Relaxed structures: P63/mmc MoTe2(0001) on Pnma ThS2(100)

10 cells of MoTe2(0001) on 3 of ThS2(100), with [5-4-10] along [011]; the film is strained by +2.9% and −1.0% in the plane and −0.5% along its normal. The learned potential PET-MAD placed the film on the substrate, for up to three pairs of terminations. DFT then relaxed up to 6 Å on each side of the interface, with the rest of the substrate held and the rest of the film rigid, and the same atoms of each slab alone.

The interface (40 Mo, 84 S, 80 Te and 42 Th atoms), relaxed in r2SCAN+rVV10:
246
Lattice="4.2853 8.6242 0 -8.5707 8.6242 0 0 0 67.2" pbc="T T F"
S -3.214 6.883 7.239
S 1.071 6.883 7.239
S -3.214 15.507 7.239
S -1.073 4.222 7.763
S -5.359 12.846 7.763
S -1.073 12.846 7.763
Th -5.358 7.221 8.836
Th -1.073 7.221 8.836
Th 3.212 7.221 8.836
Th -3.217 3.412 9.171
Th 1.068 3.412 9.171
Th -3.217 12.036 9.171
S -7.498 9.303 9.43
S -3.212 9.303 9.43
S 1.073 9.302 9.43
S -3.216 5.776 10.611
S 1.07 5.776 10.611
S -3.216 14.4 10.611
S -1.074 2.836 11.117
S -5.359 11.46 11.117
S -1.074 11.46 11.117
S -5.356 8.03 11.67
S -1.071 8.03 11.67
S 3.215 8.03 11.67
Th -7.498 9.658 12.496
Th -3.213 9.658 12.496
Th 1.072 9.658 12.496
Th -1.071 5.377 12.664
Th -5.357 14.001 12.664
Th -1.071 14.001 12.664
S -3.214 3.708 13.36
S 1.071 3.708 13.36
S -3.214 12.332 13.36
S -3.214 7.197 14.167
S 1.071 7.197 14.167
S -3.214 15.821 14.167
S -1.071 1.428 14.585
S -5.357 10.052 14.585
S -1.071 10.052 14.585
S -1.071 4.916 15.392
S -5.357 13.54 15.392
S -1.071 13.54 15.392
Th -3.214 3.29 16.188
Th 1.071 3.29 16.188
Th -5.357 7.602 16.199
Th -1.071 7.602 16.199
Th 3.214 7.602 16.199
Th -3.214 11.915 16.188
S -7.499 9.228 16.995
S -3.214 9.228 16.995
S 1.071 9.228 16.995
S -3.214 5.74 17.802
S 1.071 5.74 17.802
S -3.214 14.364 17.802
S -1.071 2.884 18.22
S -5.357 11.508 18.22
S -1.071 11.508 18.22
S -5.357 8.02 19.027
S -1.071 8.02 19.027
S 3.214 8.02 19.027
Th -1.071 5.334 19.834
Th -7.499 9.646 19.822
Th -3.214 9.646 19.822
Th 1.071 9.646 19.822
Th -5.357 13.958 19.834
Th -1.071 13.958 19.834
S -3.214 3.708 20.629
S 1.071 3.708 20.629
S -3.214 12.332 20.629
S -3.214 7.197 21.436
S 1.071 7.197 21.436
S -3.214 15.821 21.436
S -1.071 1.428 21.855
S -5.357 10.052 21.855
S -1.071 10.052 21.855
S -1.071 4.916 22.661
S -5.357 13.54 22.661
S -1.071 13.54 22.661
Th -3.214 3.29 23.457
Th 1.071 3.29 23.457
Th -5.357 7.602 23.468
Th -1.071 7.602 23.468
Th 3.214 7.602 23.468
Th -3.214 11.915 23.457
S -7.499 9.228 24.264
S -3.214 9.228 24.264
S 1.071 9.228 24.264
S -3.214 5.74 25.071
S 1.071 5.74 25.071
S -3.214 14.364 25.071
S -1.071 2.884 25.489
S -5.357 11.508 25.489
S -1.071 11.508 25.489
S -5.357 8.02 26.296
S -1.071 8.02 26.296
S 3.214 8.02 26.296
Th -7.5 9.672 27.019
Th -3.213 9.672 27.018
Th 1.071 9.67 27.02
Th -1.069 5.33 27.167
Th -5.355 13.956 27.166
Th -1.071 13.951 27.161
S -3.214 3.708 27.981
S 1.073 3.708 27.982
S -3.211 12.331 27.98
S -3.213 7.17 28.573
S 1.068 7.176 28.578
S -3.211 15.8 28.572
S -1.074 1.442 29.071
S -5.352 10.071 29.086
S -1.072 10.062 29.076
S -5.345 13.626 30.143
S -1.072 4.987 30.166
S -1.069 13.603 30.165
Th -5.357 7.68 30.499
Th -1.077 7.688 30.516
Th 3.217 7.697 30.514
Th 1.087 2.952 30.813
Th -3.206 11.565 30.813
Th 1.078 11.554 30.809
S 1.066 8.645 31.837
S -7.486 8.677 31.823
S -3.228 8.668 31.835
S -1.059 2.722 32.4
S -1.056 11.341 32.413
S -5.348 11.453 32.425
Te 0.944 2.363 35.429
Te 0.067 5.813 35.409
Te -3.369 6.665 35.438
Te -6.774 7.526 35.45
Te 2.654 8.403 35.419
Te -0.796 9.256 35.426
Te -4.196 10.114 35.45
Te -5.057 13.592 35.436
Te -2.538 3.246 35.454
Te -1.659 12.744 35.48
Mo -0.515 3.814 37.196
Mo -3.952 4.692 37.249
Mo 2.056 6.407 37.203
Mo -1.373 7.261 37.207
Mo -4.791 8.124 37.229
Mo -8.218 8.994 37.207
Mo 1.198 9.847 37.2
Mo -2.216 10.715 37.224
Mo -5.645 11.584 37.208
Mo -3.096 14.179 37.253
Te 0.929 2.37 38.981
Te -2.496 3.216 38.991
Te 0.069 5.808 38.978
Te -3.347 6.685 39.012
Te -6.785 7.558 39.011
Te 2.643 8.403 38.981
Te -0.778 9.254 38.991
Te -4.21 10.133 38.998
Te -1.653 12.712 39.023
Te -5.093 13.58 39.002
Te -0.527 3.833 42.479
Te -3.956 4.695 42.479
Te 2.044 6.42 42.479
Te -1.384 7.283 42.479
Te -4.813 8.145 42.479
Te -8.241 9.008 42.479
Te 1.187 9.87 42.479
Te -2.242 10.732 42.479
Te -5.67 11.595 42.479
Te -3.099 14.182 42.479
Mo 0.91 2.383 44.265
Mo -2.518 3.245 44.265
Mo 0.053 5.832 44.265
Mo -3.375 6.695 44.265
Mo -6.803 7.557 44.265
Mo 2.624 8.419 44.265
Mo -0.804 9.282 44.265
Mo -4.232 10.144 44.265
Mo -1.661 12.732 44.265
Mo -5.089 13.594 44.265
Te -0.527 3.834 46.051
Te -3.955 4.697 46.051
Te 2.044 6.421 46.051
Te -1.384 7.284 46.051
Te -4.813 8.146 46.051
Te -8.241 9.009 46.051
Te 1.187 9.871 46.051
Te -2.241 10.733 46.051
Te -5.67 11.596 46.051
Te -3.098 14.183 46.051
Te 0.916 2.371 49.563
Te -2.513 3.234 49.563
Te 0.059 5.821 49.563
Te -3.37 6.683 49.563
Te -6.798 7.546 49.563
Te 2.63 8.408 49.563
Te -0.799 9.271 49.563
Te -4.227 10.133 49.563
Te -1.656 12.72 49.563
Te -5.084 13.583 49.563
Mo -0.521 3.823 51.349
Mo -3.949 4.685 51.349
Mo 2.05 6.41 51.349
Mo -1.378 7.272 51.349
Mo -4.806 8.135 51.349
Mo -8.234 8.997 51.349
Mo 1.193 9.86 51.349
Mo -2.235 10.722 51.349
Mo -5.663 11.585 51.349
Mo -3.092 14.172 51.349
Te 0.916 2.372 53.135
Te -2.512 3.234 53.135
Te 0.059 5.822 53.135
Te -3.369 6.684 53.135
Te -6.797 7.547 53.135
Te 2.631 8.409 53.135
Te -0.798 9.271 53.135
Te -4.226 10.134 53.135
Te -1.655 12.721 53.135
Te -5.083 13.583 53.135
Te -0.52 3.832 56.551
Te -3.949 4.694 56.551
Te 2.051 6.419 56.551
Te -1.378 7.282 56.551
Te -4.806 8.144 56.551
Te -8.234 9.007 56.551
Te 1.194 9.869 56.551
Te -2.235 10.731 56.551
Te -5.663 11.594 56.551
Te -3.092 14.181 56.551
Mo 0.916 2.379 58.332
Mo -2.512 3.242 58.332
Mo 0.059 5.829 58.332
Mo -3.369 6.691 58.332
Mo -6.798 7.554 58.332
Mo 2.63 8.416 58.332
Mo -0.798 9.279 58.332
Mo -4.226 10.141 58.332
Mo -1.655 12.728 58.332
Mo -5.084 13.591 58.332
Te -0.524 3.832 60.112
Te -3.952 4.695 60.112
Te 2.047 6.42 60.112
Te -1.381 7.282 60.112
Te -4.809 8.144 60.112
Te -8.237 9.007 60.112
Te 1.19 9.869 60.112
Te -2.238 10.732 60.112
Te -5.666 11.594 60.112
Te -3.095 14.181 60.112

The strained slab of P63/mmc MoTe2(0001) alone (40 Mo and 80 Te atoms), relaxed in r2SCAN+rVV10:
120
Lattice="4.2853 8.6242 0 -8.5707 8.6242 0 0 0 38.4" pbc="T T F"
Te 0.921 2.362 6.905
Te -2.507 3.225 6.906
Te 0.065 5.813 6.907
Te -3.365 6.676 6.906
Te -6.791 7.539 6.906
Te 2.639 8.4 6.907
Te -0.793 9.264 6.905
Te -4.218 10.125 6.905
Te -1.649 12.713 6.908
Te -5.078 13.576 6.907
Mo -0.518 3.815 8.687
Mo -3.944 4.679 8.686
Mo 2.053 6.403 8.687
Mo -1.375 7.267 8.685
Mo -4.803 8.129 8.686
Mo -8.23 8.992 8.688
Mo 1.196 9.852 8.686
Mo -2.23 10.716 8.687
Mo -5.658 11.578 8.686
Mo -3.089 14.166 8.687
Te 0.922 2.365 10.468
Te -2.508 3.227 10.468
Te 0.063 5.815 10.468
Te -3.365 6.677 10.468
Te -6.794 7.54 10.471
Te 2.635 8.403 10.47
Te -0.794 9.266 10.468
Te -4.221 10.126 10.47
Te -1.652 12.715 10.469
Te -5.078 13.576 10.471
Te -0.524 3.831 13.862
Te -3.952 4.693 13.862
Te 2.048 6.418 13.862
Te -1.381 7.28 13.862
Te -4.809 8.143 13.862
Te -8.237 9.005 13.862
Te 1.19 9.868 13.862
Te -2.238 10.73 13.862
Te -5.666 11.593 13.862
Te -3.095 14.18 13.862
Mo 0.914 2.38 15.648
Mo -2.514 3.243 15.648
Mo 0.057 5.83 15.648
Mo -3.371 6.692 15.648
Mo -6.799 7.555 15.648
Mo 2.628 8.417 15.648
Mo -0.8 9.28 15.648
Mo -4.228 10.142 15.648
Mo -1.657 12.729 15.648
Mo -5.085 13.592 15.648
Te -0.523 3.832 17.434
Te -3.952 4.694 17.434
Te 2.048 6.419 17.434
Te -1.38 7.282 17.434
Te -4.809 8.144 17.434
Te -8.237 9.006 17.434
Te 1.191 9.869 17.434
Te -2.238 10.731 17.434
Te -5.666 11.594 17.434
Te -3.095 14.181 17.434
Te 0.919 2.369 20.946
Te -2.509 3.232 20.946
Te 0.062 5.819 20.946
Te -3.366 6.681 20.946
Te -6.794 7.544 20.946
Te 2.633 8.406 20.946
Te -0.795 9.268 20.946
Te -4.223 10.131 20.946
Te -1.652 12.718 20.946
Te -5.08 13.581 20.946
Mo -0.517 3.821 22.733
Mo -3.945 4.683 22.733
Mo 2.054 6.408 22.733
Mo -1.374 7.27 22.733
Mo -4.802 8.133 22.733
Mo -8.231 8.995 22.733
Mo 1.197 9.857 22.733
Mo -2.231 10.72 22.733
Mo -5.659 11.582 22.733
Mo -3.088 14.169 22.733
Te 0.92 2.37 24.518
Te -2.508 3.232 24.518
Te 0.063 5.82 24.518
Te -3.365 6.682 24.518
Te -6.793 7.544 24.518
Te 2.634 8.407 24.518
Te -0.794 9.269 24.518
Te -4.222 10.132 24.518
Te -1.651 12.719 24.518
Te -5.079 13.581 24.518
Te -0.517 3.83 27.934
Te -3.945 4.692 27.934
Te 2.055 6.417 27.934
Te -1.374 7.279 27.934
Te -4.802 8.142 27.934
Te -8.23 9.004 27.934
Te 1.197 9.867 27.934
Te -2.231 10.729 27.934
Te -5.659 11.592 27.934
Te -3.088 14.179 27.934
Mo 0.92 2.377 29.715
Mo -2.509 3.239 29.715
Mo 0.063 5.827 29.715
Mo -3.366 6.689 29.715
Mo -6.794 7.552 29.715
Mo 2.634 8.414 29.715
Mo -0.794 9.277 29.715
Mo -4.223 10.139 29.715
Mo -1.652 12.726 29.715
Mo -5.08 13.589 29.715
Te -0.52 3.83 31.495
Te -3.948 4.693 31.495
Te 2.051 6.417 31.495
Te -1.377 7.28 31.495
Te -4.805 8.142 31.495
Te -8.234 9.005 31.495
Te 1.194 9.867 31.495
Te -2.234 10.729 31.495
Te -5.662 11.592 31.495
Te -3.091 14.179 31.495
